Relaxed surfaces of NaTeO3 (R3)

Miller indices refer to the conventional cell with roughly a = 5.6 Å, c = 13.8 Å. A slab's termination, or an adsorbate's site, needn't be the most stable one. Unless it was free, the lattice is the bulk crystal's, which may come from another functional.

A (01-12) slab (12 Na, 36 O and 12 Te atoms), relaxed in r2SCAN with the first 20 atoms held:
60
Lattice="5.6898 0 0 0 11.1236 0 0 0 25.4253" pbc="T T F"
O 4.784 4.021 11.412
O 1.81 4.497 11.386
O 4.784 9.583 11.412
O 1.81 10.059 11.386
Te 0.312 0 11.841
Te 0.312 5.562 11.841
Te 3.233 2.781 11.893
Te 3.233 8.343 11.893
O 4.314 1.059 12.101
O 1.297 1.589 12.137
O 4.314 6.621 12.101
O 1.297 7.151 12.137
O 0.257 5.037 13.659
O 0.257 10.599 13.659
O 3.101 3.262 13.875
O 3.101 8.824 13.875
Na 3.527 0 14.039
Na 0.597 2.781 13.981
Na 3.527 5.562 14.039
Na 0.597 8.343 13.981
O 1.209 7.032 7.534
O 4.225 1.072 7.803
O 4.275 6.549 7.788
O 1.444 1.607 7.888
Te 3.146 2.593 7.895
Te 3.3 8.295 8.021
Te 0.44 11.025 7.998
Te 0.256 5.596 8.184
O 4.855 4.067 8.32
O 1.741 4.515 8.448
O 4.763 9.353 8.567
O 1.924 9.944 8.559
Na 0.55 2.806 9.807
Na 3.306 5.426 9.817
O 0.089 0.469 9.898
O 3.096 2.438 9.853
O 2.947 7.764 9.863
Na 3.402 11.114 9.871
O 0.038 6.189 10.005
Na 0.641 8.437 9.968
O 1.955 6.722 15.209
O 4.889 7.151 15.256
O 2.179 1.284 15.572
O 4.859 1.843 15.567
Te 0.396 5.635 15.707
Te 3.269 2.87 15.789
O 1.496 4.015 15.922
Te 3.198 8.329 15.864
Te 0.438 0.005 16.029
O 4.421 4.579 15.95
O 1.571 9.329 16.277
O 4.314 9.877 16.307
O 0.54 5.953 17.514
Na 0.221 2.83 17.581
O 3.266 2.819 17.65
O 3.382 7.634 17.555
Na 3.076 0.368 17.713
Na 2.926 5.414 17.678
Na 0.034 8.173 17.702
O 0.539 0.437 17.83

A (01-12) slab (6 Na, 18 O and 6 Te atoms), relaxed in r2SCAN with the first 10 atoms held:
30
Lattice="5.5618 0 0 0 5.6898 0 0 0 25.2267" pbc="T T F"
O 0.525 0.257 11.386
O 2.299 3.101 11.602
Na 2.781 0.597 11.708
Na 0 3.527 11.766
O 4.321 2.066 13.116
O 3.845 4.782 13.09
Te 2.781 3.284 13.544
Te 0 0.515 13.596
O 1.722 1.595 13.804
O 1.191 4.269 13.84
O 5.198 0.231 7.811
Na 2.882 0.618 7.844
Na 5.549 3.457 7.844
O 3.266 3.029 7.853
O 1.609 4.699 9.227
O 1.265 1.92 9.254
Te 0.023 0.397 9.602
Te 2.84 3.221 9.639
O 4.039 1.577 10.046
O 4.331 4.423 10.035
O 5.133 0.447 15.438
O 3.314 3.219 15.384
Na 2.87 0.747 15.746
Na 5.546 3.582 15.736
O 1.25 2.051 16.799
O 1.593 4.902 16.771
Te 2.782 3.51 17.429
O 4.332 4.659 17.448
Te 0.067 0.664 17.495
O 4.081 1.808 17.497

A (10-14) slab (16 Na, 48 O and 16 Te atoms), relaxed in r2SCAN with the first 32 atoms held:
80
Lattice="7.9566 0 0 0 11.1236 0 0 0 26.1938" pbc="T T F"
Na 2.371 2.781 11.549
Na 6.41 2.781 11.465
Na 2.371 8.343 11.549
Na 6.41 8.343 11.465
Te 4.256 0 11.691
Te 4.256 5.562 11.691
Te 0.223 0 11.765
Te 0.223 5.562 11.765
O 6.232 0.482 11.886
O 2.039 5.037 11.879
O 6.232 6.043 11.886
O 2.039 10.599 11.879
O 7.713 4.021 12.969
O 7.713 9.583 12.969
O 3.704 1.716 13.097
O 3.704 7.278 13.097
O 0.429 1.059 13.461
O 0.429 6.621 13.461
O 4.438 4.37 13.634
O 4.438 9.932 13.634
Na 2.342 0 14.308
Na 2.342 5.562 14.308
Na 6.259 0 14.392
Na 6.259 5.562 14.392
Te 0.187 2.781 14.534
Te 0.187 8.343 14.534
Te 4.111 2.781 14.609
Te 4.111 8.343 14.609
O 5.926 2.256 14.722
O 2.164 3.262 14.729
O 5.926 7.818 14.722
O 2.164 8.824 14.729
O 4.245 1.248 7.515
O 4.591 9.361 7.637
Na 2.649 10.833 7.743
O 4.618 4.131 7.94
O 0.565 0.716 8
O 0.686 6.391 8.04
Na 6.207 11.088 8.068
Na 2.546 5.134 8.394
Na 6.472 5.275 8.599
Te 4.366 2.532 8.796
Te 0.437 2.311 8.871
Te 0.46 7.985 8.889
O 2.346 8.686 8.917
O 2.392 2.914 8.983
Te 4.327 8.234 9.04
O 6.067 7.514 9.126
O 6.195 2.113 9.236
O 3.662 6.618 9.773
O 3.858 1.209 10.259
O 7.816 4.512 10.305
O 7.748 10.06 10.323
O 4.473 9.259 10.621
O 0.553 1.683 10.767
O 4.472 3.916 10.764
O 0.538 7.285 10.765
O 7.904 10.229 15.614
O 7.858 4.601 15.708
O 3.57 1.03 15.786
O 3.582 6.793 15.79
O 4.236 3.58 16.292
O 4.408 9.405 16.346
O 6.01 6.134 16.889
O 6.035 0.435 16.998
O 0.395 1.68 17.175
O 0.255 7.368 17.208
Te 4.163 11.076 17.214
Na 6.262 2.809 17.251
Na 2.208 3.046 17.251
Te 0.131 10.991 17.316
Te 7.931 5.539 17.371
Te 4.171 5.944 17.473
O 1.967 10.544 17.499
O 1.793 5.21 17.664
Na 6.159 8.333 17.787
Na 1.994 8.353 18.275
O 4.102 7.462 18.501
O 7.208 4.452 18.63
O 7.52 9.963 18.692

A (11-20) slab (8 Na, 24 O and 8 Te atoms), relaxed in r2SCAN with the first 16 atoms held:
40
Lattice="5.6898 0 0 0.253 7.9526 0 0 0 25.5947" pbc="T T F"
O 2.848 2.074 10.95
Te 2.98 0.092 11.431
Na 0.344 2.18 11.431
Te 3.031 4.017 11.431
Na 0.556 6.215 11.431
O 2.975 5.835 11.956
O 4.529 3.562 12.496
O 1.044 0.336 12.623
O 1.813 3.588 12.972
O 4.061 0.3 13.153
O 5.819 6.05 13.731
Te 0.059 0.04 14.212
Na 3.274 2.239 14.212
Te 0.262 4.069 14.212
Na 3.315 6.156 14.212
O 5.693 1.859 14.737
O 4.364 0.447 7.655
O 2.083 4.17 7.683
Na 3.363 6.005 8.203
O 5.696 6.111 8.432
Na 3.092 2.233 8.496
Te 0.507 4.149 8.597
Te 0.041 0.08 8.804
O 0.626 1.869 9.004
O 2.006 7.486 9.379
O 3.967 4.272 9.869
O 1.213 4.263 10.434
O 5.07 7.935 10.492
O 3.876 4.251 15.209
O 2.04 7.703 15.212
O 4.937 7.556 15.675
O 1.227 4.623 16.071
O 2.326 2.3 16.621
Te 2.948 4.077 16.808
Te 2.678 7.919 17.05
Na 5.563 1.941 17.121
O 3.065 5.966 17.379
Na 5.526 6.04 17.4
O 0.831 0.011 17.92
O 4.309 3.711 17.972

A (01-15) slab (10 Na, 30 O and 10 Te atoms), relaxed in r2SCAN with the first 18 atoms held:
50
Lattice="5.5618 0 0 2.7809 9.301 0 0 0 26.6135" pbc="T T F"
O 4.503 8.686 11.19
Na 2.781 4.523 11.3
Te 2.781 1.022 11.677
O 3.845 2.571 11.906
O 2.299 6.832 12.275
O 1.191 1.786 12.365
Na 5.562 7.147 12.606
Te 5.562 3.641 12.972
O 4.321 5.249 13.201
O 3.306 0.195 13.296
O 1.722 4.529 13.622
Na 5.562 0.365 13.733
Te 2.781 6.166 14.109
O 3.845 7.715 14.339
O 5.08 2.674 14.707
O 6.753 6.93 14.798
Na 2.781 2.989 15.038
Te 5.562 8.784 15.405
O 4.127 1.238 7.803
Na 2.808 6.351 7.828
O 5.092 6.126 7.853
Te 3.111 2.683 8.257
Na 5.584 8.609 8.623
O 1.604 4.5 8.763
O 3.179 8.427 8.876
O 4.49 3.626 9.21
Te 5.628 5.339 9.418
Na 5.637 1.497 9.574
O 2.334 1.713 9.799
O 6.722 6.967 9.852
O 3.938 6.18 10.33
Te 2.816 7.77 10.55
O 4.443 0.07 10.924
O 5.988 4.677 11.171
O 1.553 1.032 15.542
O 3.313 5.254 15.808
O 4.427 0.453 16.102
Na 5.623 5.543 16.164
Te 5.612 2.108 16.518
O 1.137 3.63 16.518
O 3.938 2.907 17.167
O 5.078 8.098 17.368
Te 2.956 4.655 17.699
O 7.305 6.48 17.845
Na 2.877 8.524 17.758
O 0.585 1.404 18.114
O 4.52 5.486 18.199
Na 2.911 1.184 18.395
Te 5.918 7.247 18.926
O 6.829 8.772 19.376
